Relaxed structures from a DFT study of the gas-phase protolysis Cu(acac)2 + CH3OH → Cu(CH3O)(acac) + Hacac; Hacac: acetylacetone (enol), acac: acetylacetonate

They can include metastable forms and fragments. Learned potentials proposed many of the starting structures.

A free molecule (6 C, 1 Cu, 10 H and 3 O atoms, doublet), relaxed in ωB97X-D3(BJ):
20
pbc="F F F"
Cu -0.642 -1.451 0.519
C 1.43 2.18 0.823
H 1.471 3.065 0.174
H 1.072 2.471 1.822
H 2.443 1.768 0.948
C 0.527 1.1 0.277
O 0.453 0.052 0.993
C -0.149 1.314 -0.941
H 0.011 2.267 -1.445
C -1.01 0.392 -1.556
C -1.672 0.744 -2.864
H -1.393 1.743 -3.223
H -1.396 -0.01 -3.618
H -2.765 0.691 -2.737
O -1.302 -0.765 -1.1
C 0.62 -3.126 2.396
H 1.23 -2.269 2.744
H 0.376 -3.74 3.283
H 1.253 -3.739 1.723
O -0.556 -2.687 1.78

The reactants' complex (11 C, 1 Cu, 18 H and 5 O atoms, doublet), relaxed in ωB97X-D3(BJ):
35
pbc="F F F"
Cu -0.214 0.291 -0.133
C -3.049 -2.385 1.533
H -2.584 -2.488 2.525
H -3.462 -3.352 1.218
H -3.863 -1.65 1.631
C -2.021 -1.847 0.565
O -1.512 -0.731 0.885
C -1.699 -2.591 -0.587
H -2.22 -3.535 -0.752
C -0.747 -2.183 -1.537
C -0.473 -3.059 -2.739
H -0.681 -2.481 -3.653
H -1.075 -3.977 -2.74
H 0.596 -3.32 -2.757
O -0.062 -1.115 -1.481
C 2.441 3.042 -1.948
H 2.009 3.025 -2.96
H 3.32 2.379 -1.957
H 2.757 4.064 -1.701
C 1.424 2.496 -0.972
O 1.025 1.315 -1.218
C 0.997 3.296 0.1
H 1.42 4.296 0.196
C 0.041 2.888 1.049
C -0.361 3.839 2.154
H -0.144 3.367 3.124
H -1.449 4.001 2.106
H 0.158 4.804 2.091
O -0.543 1.763 1.072
C 1.56 -1.937 1.4
H 1.048 -1.778 2.359
H 0.912 -2.558 0.759
H 2.509 -2.47 1.588
O 1.788 -0.65 0.834
H 2.154 -0.757 -0.053
